Relaxed structures: amorphous Ta86Y14 oxide

A learned potential made each cell by melting and quenching, and DFT then relaxed it at 0 K.

A cell of the glass, with its volume free (O71Ta26Y4), relaxed in r2SCAN+rVV10:
101
Lattice="11.0508 0 0 0 11.0508 0 0 0 11.0508" pbc="T T T"
O 9.346 8.531 0.194
O 9.521 2.621 0.265
Ta 6.733 5.286 0.282
O 1.255 3.899 0.454
O 1.057 9.762 0.69
Ta 8.284 1.443 0.936
O 4.028 2.597 0.931
O 4.968 5.386 0.935
O 0.093 6.772 0.88
O 8.827 10.716 0.979
O 6.462 7.291 1.238
Ta 7.668 8.788 1.235
O 3.978 9.148 1.269
Ta 2.215 2.255 1.363
O 2.557 6.533 1.39
O 6.483 1.911 1.595
Ta 4.337 7.106 1.632
Ta 1.13 5.289 1.779
O 7.555 4.557 1.945
O 2.658 0.575 2.217
Y 10.808 8.916 2.183
O 10.418 4.639 2.252
O 0.542 1.925 2.461
O 6.942 9.972 2.471
O 2.345 3.919 2.648
O 8.797 8.028 2.655
O 8.766 2.025 2.894
Ta 3.297 10.066 3.003
Ta 8.907 4.103 3.187
O 4.199 6.123 3.311
O 1.829 8.716 3.309
O 4.586 8.493 3.447
O 4.916 11.035 3.44
O 10.295 10.641 3.526
Y 5.921 1.998 3.708
Ta 10.499 1.376 3.836
O 1.549 5.837 3.867
O 6.713 7.694 3.88
O 4.023 2.892 4.17
O 8.958 5.619 4.246
O 10.659 7.68 4.179
Ta 6.172 9.701 4.235
Ta 3.305 4.579 4.34
O 10.177 3.301 4.574
Ta 8.629 7.439 4.592
O 7.278 3.588 4.752
Ta 1.42 7.564 4.834
O 2.949 10.386 4.884
O 5.12 5.019 4.989
Ta 5.159 7.087 5.046
O 6.696 0.396 5.097
O 8.061 9.38 5.097
O 0.727 1.24 5.337
O 3.226 7.217 5.406
O 9.164 1.403 5.685
O 7.165 6.442 5.751
O 5.446 8.851 5.803
O 0.925 9.285 6.065
Ta 1.828 0.062 6.249
O 2.761 4.372 6.23
Ta 6.633 4.66 6.229
O 9.446 7.528 6.337
Ta 8.216 10.94 6.274
Ta 9.707 3.243 6.532
O 3.277 1.395 6.69
O 0.039 4.466 6.759
O 0.941 6.935 6.764
O 5.232 6.324 7.009
O 5.332 3.567 7.136
O 8.222 4.188 7.215
O 9.708 10.085 7.27
Ta 10.659 8.44 7.431
Ta 3.594 2.927 7.63
O 7.343 0.004 7.845
Ta 1.41 5.324 7.835
O 1.378 0.068 8.039
O 10.151 2.255 7.977
O 1.923 3.508 8.504
O 3.031 6.036 8.584
O 5.008 8.725 8.603
Ta 4.778 6.877 8.758
O 9.296 7.906 8.822
O 4.367 2.303 9.24
O 0.173 5.743 9.22
O 0.562 8.69 9.169
Y 8.552 10.281 9.548
O 6.24 6.075 9.575
O 3.032 10.069 9.751
O 10.495 0.258 9.881
Y 0.071 2.502 9.874
Ta 1.132 10.382 10.017
Ta 10.033 6.915 10.322
O 7.304 1.15 10.354
Ta 4.648 9.458 10.412
O 6.516 3.624 10.567
O 4.267 7.494 10.643
O 6.739 9.345 10.632
O 1.684 1.33 10.828
Ta 5.455 1.972 10.825
O 8.632 5.851 10.794
O 4.954 0.19 11.019

A cell of the glass, with its volume free (O71Ta26Y4), relaxed in r2SCAN+rVV10:
101
Lattice="11.1043 0 0 0 11.1043 0 0 0 11.1043" pbc="T T T"
O 8.936 6.198 0.009
O 5.78 9.195 0.012
O 8.278 0.864 0.121
O 3.735 6.704 0.078
Ta 1.805 6.869 0.129
O 8.327 9.228 0.146
Ta 3.922 0.772 0.257
Y 0.774 10.082 0.397
O 2.006 0.88 0.745
O 6.408 4.085 0.74
O 4.211 2.687 0.852
Y 0.862 2.721 1.162
O 1.461 4.883 1.214
O 6.545 6.705 1.186
O 0.397 7.723 1.18
O 8.799 3.596 1.378
Ta 7.959 5.383 1.424
Ta 8.538 1.704 1.745
O 2.336 9.411 1.884
O 4.393 11.001 1.874
Ta 5.312 3.492 2.164
O 2.528 6.955 2.243
O 10.432 1.749 2.45
O 6.636 1.895 2.372
O 4.18 4.967 2.531
O 8.548 10.985 2.543
O 11.04 9.854 2.585
O 9.076 6.138 2.701
O 2.302 2.986 2.809
Ta 2.335 5.115 2.915
Ta 1.065 8.151 3.05
O 6.667 4.681 3.221
Ta 3.573 9.922 3.245
O 4.96 8.704 3.659
O 7.885 8.789 3.739
Ta 9.477 9.875 3.691
O 10.778 4.098 3.833
O 0.971 6.264 3.837
O 8.397 2.104 3.914
O 4.828 2.449 3.88
O 10.41 8.003 4.131
O 3.173 0.377 4.261
O 2.22 8.924 4.318
Ta 6.58 1.568 4.421
Ta 10.172 5.96 4.357
Ta 2.779 2.214 4.516
Ta 10.306 2.37 4.454
O 6.095 10.897 4.527
O 2.639 4.357 4.738
O 0.965 1.824 4.939
O 8.568 5.089 4.905
Ta 6.418 8.883 4.926
O 9.746 0.066 5.038
Ta 6.726 5.148 5.097
O 6.767 7.036 5.445
O 6.493 3.163 5.631
O 4.84 5.482 5.819
O 9.629 2.949 6.092
O 10.612 5.972 6.176
O 7.517 1.139 6.283
O 3.428 2.573 6.299
O 7.733 9.537 6.272
O 5.12 8.818 6.475
Ta 3.4 4.437 6.639
Ta 7.861 2.951 7.124
O 7.328 4.85 7.079
Ta 8.8 10.789 7.128
O 10.508 9.938 7.248
O 1.793 5.003 7.347
O 4.109 0.408 7.427
O 1.086 7.582 7.679
O 1.314 2.052 7.821
Y 5.896 6.478 7.806
O 2.44 9.84 7.781
O 9.281 1.494 8.024
Ta 0.138 5.934 8.006
Ta 4.445 9.6 8.045
O 4.474 4.488 8.163
O 10.338 4.156 8.417
Ta 2.647 0.79 8.517
Ta 0.705 9.235 8.467
O 9.714 6.936 8.551
Ta 10.795 2.391 8.691
O 7.051 2.714 8.731
O 5.992 10.318 8.757
O 8.379 10.345 8.882
O 4.576 7.914 8.961
O 7.2 7.721 9.331
O 0.95 11.075 9.349
O 3.453 2.07 9.662
O 5.902 5.678 9.848
O 0.979 5.912 9.847
Y 5.374 3.449 9.897
O 10.522 8.994 9.917
O 3.526 10.654 9.934
Ta 8.908 7.81 10.098
O 1.826 8.48 10.218
Ta 7.049 10.493 10.395
O 10.863 2.281 10.495
O 5.787 0.87 10.781
Ta 5.483 7.289 10.801

A cell of the glass, with its volume free (O70Ta25Y5), relaxed in r2SCAN+rVV10:
100
Lattice="11.0892 0 0 0 11.0892 0 0 0 11.0892" pbc="T T T"
O 6.846 7.721 0.009
O 10.202 7.419 0.128
Ta 5.986 6.151 0.481
O 3.506 9.468 0.514
Ta 4.359 2.433 0.918
O 1.155 5.646 0.921
O 7.449 10.382 0.932
O 2.864 1.169 0.966
O 3.272 4.164 1.034
O 0.479 1.651 1.225
O 5.205 0.58 1.303
Y 8.609 8.686 1.341
Ta 7.357 1.03 1.386
Ta 10.251 5.914 1.394
O 6.216 2.789 1.591
O 9.839 4.055 1.832
Ta 3.724 10.554 2.044
O 9.085 1.452 2.053
O 8.582 6.518 2.053
O 5.77 5.978 2.279
O 10.319 9.664 2.449
Ta 10.579 2.536 2.569
O 1.901 10.403 2.645
O 4.36 8.946 2.927
O 4.277 3.168 2.995
O 1.159 3.594 2.954
Ta 2.791 4.451 2.958
O 11.035 6.527 3.043
O 3.051 6.306 3.151
O 6.923 1.058 3.335
Ta 6.128 2.713 3.625
O 7.642 8.563 3.639
O 4.011 0.537 3.721
Ta 0.465 9.822 3.774
O 7.419 3.972 3.903
Y 7.22 6.303 3.924
Ta 3.63 7.845 4.312
O 1.588 8.222 4.255
O 10.123 2.511 4.48
O 0.29 0.259 4.92
O 3.02 4.196 4.882
Ta 10.898 6.959 4.873
O 5.431 7.17 4.993
O 10.279 8.735 4.976
O 9.171 6.268 5.113
O 8.793 11.064 5.145
Ta 7.696 9.577 5.228
O 0.341 4.936 5.301
O 5.483 2.18 5.374
O 3.613 9.446 5.426
Ta 4.343 0.105 5.495
O 6.112 10.489 5.685
O 3.353 6.505 5.784
Ta 9.994 1.184 5.988
Y 9.242 4.25 6.045
O 6.771 5.078 6.108
Ta 2.011 5.051 6.208
O 8.164 2.242 6.281
O 0.931 6.879 6.538
O 3.292 0.933 6.722
Ta 5.125 5.905 6.676
O 7.882 8.693 6.798
Ta 6.415 2.853 7.017
O 10.591 2.647 7.161
O 1.845 3.565 7.321
O 4.81 4.049 7.363
O 10.197 11.014 7.548
O 2.56 9.008 7.944
O 5.714 1.558 8.007
O 10.107 5.028 8.001
O 2.899 5.88 7.982
O 5.562 6.984 8.009
Ta 1.735 7.399 8.27
O 7.641 3.671 8.392
Y 3.482 2.273 8.45
O 10.948 8.117 8.642
Ta 0.361 3.636 8.72
O 8.225 6.735 8.761
Y 6.95 8.529 8.842
O 1.148 1.786 9.164
O 5.045 9.521 9.191
Ta 10.392 10.086 9.178
O 0.775 5.691 9.364
Ta 9.887 6.54 9.362
O 3.083 0.359 9.701
Ta 3.322 9.587 9.713
O 2.13 3.818 9.841
O 8.819 9.371 9.783
O 10.142 3.048 9.923
Ta 8.275 3.577 10.113
O 2.399 7.531 10.081
O 1.122 9.992 10.12
O 4.678 2.739 10.283
O 10.386 0.403 10.419
Ta 1.219 0.786 10.731
O 9.414 5.197 10.712
Ta 2.432 5.5 10.666
O 7.726 1.935 10.768
O 4.312 6.038 10.751
O 6.945 4.681 10.939

A cell of the glass, with its volume free (O71Ta26Y4), relaxed in r2SCAN+rVV10:
101
Lattice="11.3077 0 0 0 11.3077 0 0 0 11.3077" pbc="T T T"
O 5.629 1.991 0.138
O 11.096 4.455 0.305
Ta 8.838 7.529 0.35
O 9.299 9.49 0.44
O 8.337 5.646 0.572
O 8.521 0.451 0.794
Ta 5.312 8.573 0.836
O 2.481 11.202 0.787
O 11.291 0.833 0.879
O 6.035 10.346 1.23
O 2.259 5.616 1.293
Ta 0.43 6.013 1.376
O 4.996 6.768 1.419
O 7.269 8.235 1.366
O 9.025 3.419 1.723
O 3.608 9.045 1.691
Y 7.042 2.143 1.815
O 2.425 2.442 1.811
O 4.681 3.915 1.911
Ta 7.829 10.268 1.877
Ta 1.51 0.877 2.184
O 9.581 7.452 2.215
O 0.928 7.713 2.213
Ta 3.911 5.508 2.414
O 5.218 1.602 2.83
O 10.872 5.222 2.845
O 1.062 10.334 2.89
Ta 2.318 8.735 2.99
O 9.583 9.933 3.026
O 7.461 0.333 3.085
Ta 3.763 2.572 3.284
Ta 9.104 4.518 3.319
O 0.06 1.429 3.353
O 7.208 3.868 3.413
O 3.106 7.088 3.614
O 2.898 4.413 3.707
O 2.743 0.941 3.865
Ta 8.89 7.96 3.874
O 7.395 9.122 3.888
Ta 10.663 11.139 4.025
O 5.235 5.455 4.148
O 8.412 6.139 4.147
O 9.664 3.419 4.644
O 2.849 9.525 4.669
O 9.256 0.687 4.919
O 4.584 2.976 5.046
Ta 6.145 4 5.063
O 10.192 8.215 5.157
O 7.095 2.154 5.336
Y 7.179 11.083 5.251
O 0.286 10.416 5.447
O 5.017 0.02 5.479
Y 3.383 5.867 5.501
Ta 3.258 11.039 5.717
Ta 8.86 2.409 6.131
O 7.726 4.381 6.238
O 2.214 1.143 6.638
O 10.73 1.929 6.569
O 1.96 4.844 6.743
O 5.108 4.875 6.749
O 8.565 9.586 6.691
O 3.792 7.554 6.836
Ta 10.664 9.259 6.824
O 10.265 5.222 7.026
O 8.233 0.785 7.163
O 0.646 8.045 7.244
O 3.486 10.113 7.36
O 8.041 7.02 7.58
Ta 0.716 1.266 7.749
Ta 8.494 5.268 7.83
O 0.083 10.787 7.841
Ta 0.592 4.783 7.941
O 6.034 8.991 7.946
O 8.754 2.998 7.999
Ta 4.204 8.535 8.306
Ta 7.913 8.955 8.41
O 0.614 3.052 8.619
Ta 5.033 4.951 8.605
O 9.917 8.764 8.637
O 6.266 1.632 8.784
Ta 8.195 1.321 8.982
O 6.831 4.869 8.96
O 4.38 6.575 9.086
O 4.095 3.446 9.338
O 1.088 5.918 9.28
O 7.931 10.689 9.341
O 1.698 0.906 9.465
O 9.481 5.116 9.495
Y 0.531 7.981 9.462
O 2.578 8.933 9.523
O 10.062 0.934 9.593
Ta 4.815 1.745 9.901
O 4.129 11.296 9.906
O 7.914 7.858 10.056
Ta 2.313 10.713 10.321
O 5.012 8.663 10.387
O 8.282 2.676 10.533
O 0.423 10.017 10.616
Ta 10.198 11.141 11.118
Ta 9.294 4.169 11.155
O 10.753 7.105 11.286
